Relaxed surfaces of VRhO4 (I41md)

Miller indices refer to the conventional cell with roughly a = 6.5 Å, c = 5.8 Å. A slab's termination, or an adsorbate's site, needn't be the most stable one. Unless it was free, the lattice is the bulk crystal's, which may come from another functional.

A (100) slab (32 O, 8 Rh and 8 V atoms), relaxed in r2SCAN:
48
Lattice="5.7807 0 0 0 6.4827 0 0 0 26.8905" pbc="T T F"
O 1.431 0 7.06
O 4.507 0 7.319
V 0.188 0 8.178
O 0.178 1.987 8.404
O 2.791 2.027 8.443
O 0.178 4.496 8.404
O 2.791 4.456 8.443
Rh 2.874 0 8.468
Rh 4.368 3.241 8.6
V 1.419 3.241 8.827
O 1.313 0 9.717
O 4.362 0 9.773
O 1.44 3.241 10.542
O 4.186 3.241 10.509
V 4.356 0 11.483
Rh 1.406 0 11.702
O 2.98 1.27 11.769
O 5.624 1.275 11.762
Rh 5.709 3.241 11.816
O 2.98 5.213 11.769
O 5.624 5.208 11.762
V 2.98 3.241 11.987
O 1.548 3.241 12.972
O 4.236 3.241 13.201
O 1.345 0 13.689
O 4.439 0 13.919
V 0.09 0 14.903
Rh 2.819 0 15.074
O 0.09 1.971 15.122
O 2.734 1.966 15.129
O 0.09 4.511 15.122
O 2.734 4.516 15.129
Rh 4.297 3.241 15.188
V 1.466 3.241 15.408
O 4.331 0 16.349
O 1.295 0 16.382
O 1.472 3.241 17.117
O 4.204 3.241 17.174
V 4.31 0 18.064
Rh 1.477 0 18.29
O 5.682 1.215 18.448
Rh 5.765 3.241 18.422
O 5.682 5.268 18.448
O 3.068 1.255 18.486
O 3.068 5.228 18.486
V 3.078 3.241 18.713
O 1.617 3.241 19.571
O 4.321 3.241 19.83

A (310) slab (48 O, 12 Rh and 12 V atoms), relaxed in r2SCAN with the first 32 atoms held:
72
Lattice="5.7807 0 0 -2.8903 10.25 0 0 0 27.4835" pbc="T T F"
O 0.104 6.296 11.402
O 2.767 6.361 11.38
O 1.322 1.638 11.581
O 4.439 1.66 11.646
V 1.53 5.125 11.792
Rh 4.313 5.125 11.792
O -1.342 8.59 11.938
O 1.322 8.612 12.003
O 2.767 3.889 12.204
O 0.104 3.954 12.182
V 0.085 2.05 12.817
Rh 2.868 2.05 12.817
O 2.767 0.211 13.43
O 0.104 0.146 13.452
O -1.568 5.738 13.631
O 1.549 5.76 13.696
V -1.36 9.225 13.842
Rh 1.423 9.225 13.842
O 4.439 2.44 13.988
O 1.322 2.462 14.053
O 2.994 8.054 14.232
O -0.123 7.989 14.254
Rh -0.023 6.15 14.867
V 2.975 6.15 14.867
O 2.994 4.246 15.502
O -0.123 4.311 15.48
O 1.322 9.838 15.681
O -1.342 9.86 15.746
Rh 1.423 3.075 15.892
V 4.421 3.075 15.892
O 1.549 6.54 16.038
O -1.568 6.562 16.103
O -0.118 8.129 7.116
O 3.012 8.16 7.239
O 4.286 3.608 7.483
O 1.581 3.692 7.666
Rh 1.427 7.023 7.747
V -1.422 7.36 7.878
O -0.115 5.864 8.031
O 3.041 5.9 8.029
V 3.02 4.098 8.461
Rh -0.005 4.072 8.808
O -0.081 2.113 9.324
O 3.067 2.179 9.302
O 1.323 7.724 9.499
O -1.37 7.859 9.591
Rh 1.492 0.992 9.789
V 4.288 1.112 9.974
O 1.49 4.53 10.034
O 4.226 4.47 9.951
O 2.797 10.071 9.981
O 0.189 10.014 10.097
Rh 2.849 8.225 10.745
V 0.125 8.101 10.843
O -0.125 1.808 16.241
O 2.973 1.917 16.285
Rh 2.873 10.243 16.862
V 2.928 0.187 17.069
O 0.127 8.29 17.635
O 2.77 8.409 17.598
O 4.45 3.677 17.696
V 1.515 7.183 17.687
O 1.303 3.616 17.758
O 1.561 0.392 18.048
Rh -1.486 7.145 17.964
O 4.233 0.407 18.121
O 2.737 5.991 18.515
O 0.109 6.075 18.5
Rh 2.868 4.091 18.836
V 0.026 4.352 19.038
O 4.447 4.3 20.04
O 1.311 4.184 20.116
